Relaxed point defects in Tl3ScIn2Se6 (I4/mcm)

Each is one defect in a periodic cell, named by the atoms that it adds and removes. Nearby atoms may have rearranged, and its site needn't be the most stable one. Unless it was free, the lattice is the bulk crystal's, which may come from another functional.

Tl in place of one In atom (In7Sc4Se24Tl13, charge -2), relaxed in r2SCAN+rVV10:
48
Lattice="-8.0897 -8.0897 0 8.0897 -8.0897 0 4.0448 -4.0448 10.177" pbc="T T T"
Se -2.661 -9.503 0.031
Se -5.413 -6.701 0.019
Se 2.677 -6.686 0.016
Se -1.353 -5.466 0.003
Tl 0.656 -12.524 1.607
Tl 4.292 -12.354 1.661
Tl 0.077 -8.509 1.746
In 4.07 -8.176 1.681
In 0.217 -4.233 1.681
Tl -3.56 -12.298 1.843
Tl 8.231 -8.28 1.756
In -4.036 -8.166 1.752
Se 6.858 -10.869 3.368
Se -5.45 -9.565 3.422
Se 2.656 -9.57 3.386
Se 5.478 -6.793 3.409
Se -2.658 -6.713 3.414
Se 1.599 -5.616 3.384
Se -1.126 -11.007 3.587
Se 1.76 -14.024 3.877
Sc 3.55 -15.755 4.994
Sc 3.775 -7.897 5.022
Sc 0.221 -4.166 5.008
Tl 4.135 -11.94 5.052
Tl -3.759 -11.797 5.135
Tl -0.332 -8.386 5.083
Sc 0.247 -12.409 5.23
Tl 7.851 -8.172 5.219
Se 6.694 -13.434 6.608
Se 5.212 -9.309 6.649
Se -2.985 -9.141 6.642
Se 9.467 -10.681 6.683
Se -1.455 -13.521 6.821
Se 1.352 -10.673 6.789
Se 2.445 -6.524 6.768
Se 2.371 -14.56 7.024
In 8.044 -12.065 8.391
Tl 4.053 -12.021 8.407
In 3.853 -7.925 8.435
Tl -0.331 -7.829 8.391
In 0.002 -12.129 8.477
Tl -4.226 -11.825 8.46
In 3.844 -15.944 8.593
Tl 8.053 -8.101 8.585
Se 5.476 -14.371 9.854
Se 2.475 -17.626 10.015
Se 9.47 -13.533 10.079
Se 5.404 -6.696 10.141

Tl in place of one In atom (In7Sc4Se24Tl13, charge -1, atomic moments summing to 0.7 μB), loosely relaxed in r2SCAN+rVV10:
48
Lattice="-8.0897 -8.0897 0 8.0897 -8.0897 0 4.0448 -4.0448 10.177" pbc="T T T"
Se -5.425 -6.682 0.034
Se 2.676 -6.699 0.021
Se -1.34 -5.456 0.01
Tl 0.5 -12.478 1.671
Tl 4.326 -12.328 1.675
Tl 0.076 -8.406 1.735
Tl 8.21 -8.302 1.745
In -4.027 -8.164 1.726
In 4.072 -8.166 1.703
In 0.228 -4.227 1.704
Tl -3.648 -12.276 1.814
Se 6.877 -10.888 3.416
Se -5.456 -9.554 3.398
Se 2.642 -9.556 3.394
Se 5.478 -6.764 3.411
Se -2.631 -6.724 3.392
Se 1.599 -5.621 3.409
Se -1.163 -10.96 3.556
Se 1.741 -13.917 3.776
Sc 3.616 -15.8 4.954
Tl 4.158 -11.925 5.045
Sc 3.781 -7.888 5.02
Tl -3.817 -11.847 5.119
Tl -0.277 -8.345 5.095
Sc 0.217 -4.199 5.071
Sc 0.22 -12.361 5.204
Tl 7.863 -8.193 5.185
Se -2.956 -9.186 6.587
Se 6.675 -13.466 6.682
Se 9.479 -10.686 6.72
Se 5.222 -9.31 6.656
Se -1.445 -13.51 6.807
Se 1.376 -10.679 6.787
Se 2.45 -6.518 6.774
Se 2.38 -14.567 6.911
In 8.058 -12.078 8.417
Tl 4.018 -12.002 8.438
Tl -0.262 -7.881 8.413
In 3.862 -7.921 8.439
In 3.838 -15.987 8.485
In -0.016 -12.098 8.474
Tl -4.191 -11.893 8.465
Tl 7.984 -8.047 8.57
Se 5.449 -14.584 9.962
Se 2.581 -17.61 10.072
Se 9.47 -13.539 10.112
Se 1.384 -13.544 10.171
Se 5.414 -6.695 10.15

In in place of one Se atom (In9Sc4Se23Tl12, charge +1), relaxed in r2SCAN+rVV10:
48
Lattice="-8.0897 -8.0897 0 8.0897 -8.0897 0 4.0448 -4.0448 10.177" pbc="T T T"
Se -1.075 -13.246 0.005
Se -5.398 -6.707 0.024
Se -1.337 -5.373 0.01
Tl 0.1 -16.072 1.73
Tl -3.666 -12.155 1.726
In -4.044 -8.218 1.705
Tl -0.058 -7.989 1.702
In 0.184 -3.991 1.706
Tl 4.381 -12.413 1.849
In 3.815 -7.937 1.802
In 0.426 -12.055 1.874
Se -5.526 -9.61 3.322
Se 6.747 -10.762 3.379
Se -2.637 -6.83 3.414
Se 5.429 -6.761 3.435
Se 1.424 -5.566 3.375
Se -1.287 -10.816 3.483
Se 2.486 -9.424 3.488
Se 1.452 -13.754 3.603
Sc 3.836 -16.216 5.013
Tl 4.02 -12.107 5.047
Sc 0.059 -4.106 5.029
Tl -0.193 -8.17 5.095
Sc 3.902 -8.046 5.129
Tl 4.043 -4.126 5.076
Sc -0.013 -12.297 5.152
Tl 7.899 -8.257 5.175
Se 6.555 -13.429 6.622
Se -2.773 -9.536 6.59
Se 2.578 -14.701 6.686
Se 9.479 -10.745 6.743
Se 5.323 -9.497 6.744
Se -1.498 -13.601 6.815
Se 1.39 -10.814 6.789
Se 2.509 -6.641 6.812
In 4.268 -15.878 8.304
In 7.82 -11.937 8.335
Tl 0.176 -8.438 8.335
In 4.074 -7.943 8.443
Tl 0.216 -16.116 8.512
In -0.057 -12.23 8.475
Tl 3.908 -11.991 8.464
Tl -4.091 -11.813 8.493
Se 8.68 -13.718 10.144
Se 5.481 -6.619 10.139
In 6.112 -14.743 10.161
Se 1.451 -13.55 10.154
Se 6.648 -10.526 10.176

In in place of one Se atom (In9Sc4Se23Tl12, charge +3), loosely relaxed in r2SCAN+rVV10:
48
Lattice="-8.0897 -8.0897 0 8.0897 -8.0897 0 4.0448 -4.0448 10.177" pbc="T T T"
Se -1.581 -13.703 0.003
Se 5.275 -9.55 0.006
In 2.142 -9.984 0.262
Tl 4.021 -12.403 1.722
Tl 8.189 -8.364 1.73
In -4.067 -8.119 1.687
Tl -0.268 -8.122 1.687
In 4.214 -7.899 1.738
In -0.127 -4.17 1.733
Tl 3.747 -3.895 1.712
In -0.704 -12.776 2.165
Se -2.558 -6.616 3.248
Se 1.402 -13.513 3.433
Se 6.699 -10.709 3.416
Se 2.755 -9.365 3.389
Se 5.59 -6.547 3.423
Se 1.438 -5.43 3.409
Se -1.395 -10.684 3.468
Se -5.368 -9.422 3.532
Tl 4.267 -11.944 5.045
Sc -3.851 -7.941 5.046
Tl 0.22 -7.854 5.047
Tl 0.203 -15.985 5.113
Tl -3.865 -11.98 5.115
Sc 0.186 -11.95 5.132
Sc 4.159 -7.993 5.103
Sc 0.164 -3.889 5.052
Se 2.675 -14.775 6.72
Se -1.307 -13.449 6.654
Se 6.804 -13.431 6.658
Se -2.603 -9.513 6.733
Se 5.44 -9.531 6.74
Se 2.642 -6.685 6.737
Se 9.64 -10.602 6.81
Se 1.503 -10.617 6.903
In 3.414 -16.856 8.028
Tl 3.866 -12.214 8.402
In 8.182 -12.048 8.395
Tl -0.067 -8.267 8.426
In 3.917 -8.231 8.42
In 0 -12.119 8.467
Tl 7.81 -8.021 8.459
Tl 4.136 -4.336 8.493
Se 1.342 -13.603 10.16
Se 6.622 -10.9 10.165
Se -1.469 -10.789 10.173
Se 2.554 -9.58 10.173
Se 5.32 -6.823 10.154

In in place of one Se atom (In9Sc4Se23Tl12, charge -1), loosely relaxed in r2SCAN+rVV10:
48
Lattice="-8.0897 -8.0897 0 8.0897 -8.0897 0 4.0448 -4.0448 10.177" pbc="T T T"
Se -5.416 -6.693 0.004
In 1.609 -10.073 0.096
Se 2.76 -6.468 0.056
Se -1.326 -5.371 0.052
In 0.637 -12.405 1.568
Tl 4.218 -12.358 1.678
In -4.074 -8.222 1.696
In 3.975 -8.114 1.742
Tl 8.056 -8.137 1.676
Tl -3.516 -12.328 1.753
Tl 0.052 -7.836 1.804
In 0.233 -4.045 1.75
Se -5.506 -9.65 3.317
Se -2.689 -6.788 3.397
Se 1.549 -5.598 3.388
Se 1.697 -14.004 3.47
Se 6.811 -10.921 3.526
Se 2.567 -9.526 3.45
Se 5.432 -6.818 3.477
Se -0.996 -11.235 3.557
Sc 3.537 -15.928 4.912
Tl 4.13 -12.073 5.043
Tl -3.75 -11.909 4.996
Tl -0.399 -8.668 5.018
Tl 7.832 -8.334 5.133
Sc 3.757 -7.955 5.091
Sc 0.153 -4.287 5.144
Sc 0.373 -12.646 5.255
Se -3.034 -9.278 6.503
Se 2.322 -14.551 6.748
Se 9.456 -10.716 6.699
Se 5.227 -9.362 6.707
Se -1.469 -13.58 6.826
Se 6.618 -13.481 6.826
Se 1.355 -10.742 6.785
Se 2.382 -6.582 6.825
Tl -0.105 -7.949 8.294
Tl 3.879 -11.901 8.443
Tl -4.153 -11.755 8.368
Tl 0.057 -16.067 8.514
In 4.048 -15.781 8.482
In -0.049 -12.159 8.473
In 8.031 -11.98 8.47
In 3.942 -7.887 8.459
Se 5.425 -6.613 10.148
Se 2.732 -17.588 10.167
Se 1.448 -13.533 10.166
Se 9.358 -13.53 10.154

In in place of one Se atom (In9Sc4Se23Tl12, charge -3), relaxed in r2SCAN+rVV10:
48
Lattice="-8.0897 -8.0897 0 8.0897 -8.0897 0 4.0448 -4.0448 10.177" pbc="T T T"
Se -5.441 -6.805 0.039
Se -1.412 -13.515 0.064
Se -2.662 -9.594 0.11
Se -1.488 -5.602 0.293
Tl 4.016 -12.205 1.628
Tl -0.145 -8.142 1.717
In 3.994 -8.111 1.686
Tl 8.026 -8.034 1.703
In -0.016 -4.043 1.722
Tl 4.002 -4.046 1.746
In -0.054 -12.068 1.757
In -4.089 -8.188 1.752
Se 1.346 -13.515 3.427
Se 6.713 -10.645 3.364
Se -5.557 -9.574 3.406
Se 2.569 -9.433 3.377
Se 5.388 -6.72 3.431
Se -1.418 -10.707 3.5
Se -2.724 -6.831 3.516
Se 1.426 -5.357 3.454
Tl 3.827 -12.008 4.81
Sc 3.936 -16.313 5.13
Tl -0.114 -16.044 5.092
Sc 8.167 -11.936 5.069
Sc 0.092 -12.035 5.164
Sc 3.985 -8.132 5.165
Tl -0.075 -8 5.165
Tl 4.109 -4.119 5.155
In 1.813 -10.225 6.615
Se 5.695 -9.451 6.618
Se 6.812 -13.442 6.696
Se 2.769 -6.463 6.706
Se 2.659 -14.757 6.763
Se -1.283 -13.435 6.826
Se 9.605 -10.605 6.772
Se -2.634 -9.492 6.805
Tl 4.203 -12.251 8.242
In 3.656 -8.582 8.259
In 8.204 -12.064 8.422
In 0.386 -11.93 8.445
In 3.996 -16.213 8.48
Tl 7.946 -8.026 8.493
Tl 4.232 -4.263 8.547
Tl 0.093 -8.33 8.635
Se 5.217 -6.978 9.897
Se 6.688 -10.749 10.111
Se 5.367 -14.764 10.17
Se 9.523 -13.478 10.16

In in place of one Se atom (In9Sc4Se23Tl12, charge +2, atomic moments summing to 0.6 μB), relaxed in r2SCAN+rVV10:
48
Lattice="-8.0897 -8.0897 0 8.0897 -8.0897 0 4.0448 -4.0448 10.177" pbc="T T T"
In 2.227 -10.662 0.039
Se -5.407 -6.702 0.018
Se -1.324 -5.35 0.003
Tl 0.102 -16.169 1.741
Tl -3.781 -12.097 1.73
In -4.047 -8.2 1.7
Tl -0.072 -7.94 1.686
In 0.188 -3.986 1.723
Tl 4.412 -12.437 1.841
In 3.853 -7.885 1.776
In 0.283 -12.158 1.86
Se -5.511 -9.585 3.341
Se 2.467 -9.476 3.332
Se -1.288 -10.79 3.447
Se 6.733 -10.794 3.411
Se -2.636 -6.797 3.414
Se 1.436 -5.546 3.393
Se 5.395 -6.751 3.489
Se 1.442 -13.735 3.565
Sc 3.866 -16.194 5.026
Sc -0.006 -12.27 5.144
Tl 4.025 -12.125 5.065
Tl -0.169 -8.166 5.082
Sc 3.845 -8.129 5.077
Sc 0.012 -4.168 5.076
Tl 4.009 -4.15 5.092
Tl 7.886 -8.268 5.16
Se -2.719 -9.493 6.636
Se 2.583 -14.702 6.716
Se 9.472 -10.753 6.704
Se 5.325 -9.494 6.722
Se -1.479 -13.574 6.813
Se 6.549 -13.487 6.752
Se 1.398 -10.782 6.767
Se 2.511 -6.663 6.771
In 4.178 -15.97 8.326
In 7.869 -11.909 8.358
Tl 0.239 -8.422 8.357
In 4.087 -7.931 8.422
Tl 0.103 -16.064 8.49
In -0.035 -12.199 8.473
Tl -4.043 -11.911 8.489
Tl 3.92 -11.935 8.474
Se 5.483 -6.611 10.142
Se 2.92 -17.336 10.168
Se 8.829 -13.643 10.153
Se 1.448 -13.544 10.154
Se 6.638 -10.514 10.166

In in place of one Se atom (In9Sc4Se23Tl12, charge -2, atomic moments summing to 0.5 μB), loosely relaxed in r2SCAN+rVV10:
48
Lattice="-8.0897 -8.0897 0 8.0897 -8.0897 0 4.0448 -4.0448 10.177" pbc="T T T"
Se -1.333 -13.513 0.006
In 1.779 -10.197 0.036
Se -2.638 -9.493 0.007
Se 2.777 -6.511 0.045
Se -1.325 -5.424 0.034
In 0.532 -12.267 1.625
Tl 4.211 -12.311 1.562
In -4.075 -8.175 1.705
In 4.016 -8.184 1.691
Tl 8.082 -8.119 1.685
In 0.221 -4.143 1.735
Tl -3.568 -12.356 1.771
Tl 0.075 -8.243 1.912
Se -5.495 -9.623 3.324
Se 1.686 -13.947 3.432
Se 5.436 -6.819 3.444
Se -2.7 -6.722 3.385
Se 1.557 -5.644 3.386
Se 6.84 -10.923 3.49
Se 2.633 -9.566 3.457
Se -1.025 -11.208 3.661
Sc 3.525 -15.864 4.889
Tl 4.13 -12.068 5.046
Tl -3.766 -11.87 5.019
Tl -0.321 -8.557 5.091
Tl 7.825 -8.336 5.124
Sc 3.786 -7.941 5.081
Sc 0.204 -4.259 5.106
Sc 0.408 -12.656 5.293
Se -3.087 -9.215 6.505
Se 2.293 -14.527 6.746
Se 6.633 -13.422 6.749
Se 9.464 -10.689 6.706
Se 5.233 -9.352 6.708
Se -1.469 -13.564 6.843
Se 1.422 -10.767 6.799
Se 2.418 -6.549 6.782
Tl -0.449 -7.934 8.229
Tl -4.19 -11.768 8.39
Tl -0.03 -16.061 8.526
In 3.984 -15.742 8.528
In -0.037 -12.13 8.472
Tl 3.921 -11.968 8.542
In 8.066 -12.022 8.468
In 3.879 -7.9 8.452
Se 9.573 -13.439 10.12
Se -1.379 -10.725 10.17
Se 5.402 -6.662 10.155

In in place of one Tl atom (In9Sc4Se24Tl11, charge +2), loosely relaxed in r2SCAN+rVV10:
48
Lattice="-8.0897 -8.0897 0 8.0897 -8.0897 0 4.0448 -4.0448 10.177" pbc="T T T"
Se -1.31 -13.65 0.003
Se 1.376 -10.796 0.029
Se -2.711 -9.544 0.038
Se -5.464 -6.728 0.003
Se 0.966 -2.331 0.265
Tl -3.743 -12.327 1.616
In 7.042 -9.098 1.564
Tl 4.022 -12.41 1.715
In 0.128 -12.344 1.742
Tl -0.234 -8.391 1.705
In -4.184 -8.213 1.74
In 3.624 -8.207 1.682
In 0.054 -4.387 1.766
Se 5.748 -7.103 2.972
Se 6.697 -10.926 3.443
Se -1.29 -10.831 3.388
Se -2.672 -6.771 3.351
Se 1.634 -5.479 3.45
Se 1.559 -13.591 3.522
Se -5.519 -9.572 3.526
Se 2.646 -9.471 3.667
Tl 0.172 -16.013 4.989
Tl -3.784 -11.914 5.011
Sc 3.972 -16.103 5.089
Sc 0.223 -12.03 5.117
Sc 4.22 -7.954 5.095
Tl 0.107 -7.872 5.069
Sc 0.413 -3.862 5.098
Tl 4.151 -12.071 5.156
Se 6.879 -13.278 6.611
Se 2.664 -6.516 6.615
Se -1.292 -13.446 6.684
Se -2.643 -9.388 6.712
Se 2.612 -14.681 6.792
Se 1.521 -10.626 6.86
Se 9.685 -10.492 6.873
Se 5.419 -9.32 6.897
Tl -0.046 -15.991 8.377
Tl -3.89 -11.916 8.388
In 8.111 -11.85 8.397
Tl -0.208 -8.189 8.412
In 3.969 -16.14 8.466
In 0.081 -12.076 8.47
Tl 4.11 -12.003 8.51
In 3.833 -7.886 8.46
Se 9.117 -13.663 10.119
Se 2.643 -9.498 10.133
Se 6.634 -10.627 10.156

In in place of one Tl atom (In9Sc4Se24Tl11, charge +1, atomic moments summing to 0.7 μB), relaxed in r2SCAN+rVV10:
48
Lattice="-8.0897 -8.0897 0 8.0897 -8.0897 0 4.0448 -4.0448 10.177" pbc="T T T"
Se -1.361 -13.632 0.036
Se 1.349 -10.794 0.014
Se -2.704 -9.52 0.013
Se 5.328 -9.53 0.019
Se -5.462 -6.714 0.01
Se 1.248 -2.579 0.07
In 7.519 -8.661 1.57
Tl 4.166 -4.204 1.635
In 0.074 -12.297 1.75
Tl 4.056 -12.344 1.694
Tl -0.191 -8.346 1.693
In -4.164 -8.195 1.734
In 3.822 -8.182 1.726
In 0.055 -4.256 1.73
Se 5.504 -6.833 3.258
Se -1.343 -10.81 3.407
Se 6.735 -10.77 3.357
Se -2.696 -6.764 3.386
Se 1.527 -13.569 3.487
Se -5.515 -9.578 3.474
Se 2.596 -9.543 3.539
Se 1.525 -5.467 3.474
Tl 0.104 -16.019 4.962
Sc 3.973 -16.178 5.098
Tl -3.837 -12.057 5.054
Tl 4.202 -12.08 5.099
Sc 0.201 -12.024 5.101
Sc 4.048 -8.037 5.091
Tl 0.056 -7.925 5.055
Sc 0.253 -3.87 5.082
Se -1.294 -13.429 6.7
Se 6.841 -13.365 6.664
Se 2.623 -6.595 6.704
Se 2.612 -14.72 6.759
Se 1.51 -10.612 6.832
Se 9.636 -10.566 6.834
Se -2.644 -9.433 6.758
Se 5.43 -9.41 6.785
Tl -0.147 -16.014 8.394
Tl -3.907 -11.987 8.449
In 8.168 -11.971 8.436
Tl -0.165 -8.052 8.442
In 3.922 -8.015 8.446
In 3.945 -16.167 8.464
In 0.08 -12.041 8.465
Tl 4.101 -12.033 8.484
Se 6.662 -10.726 10.166
Se 2.646 -9.525 10.161
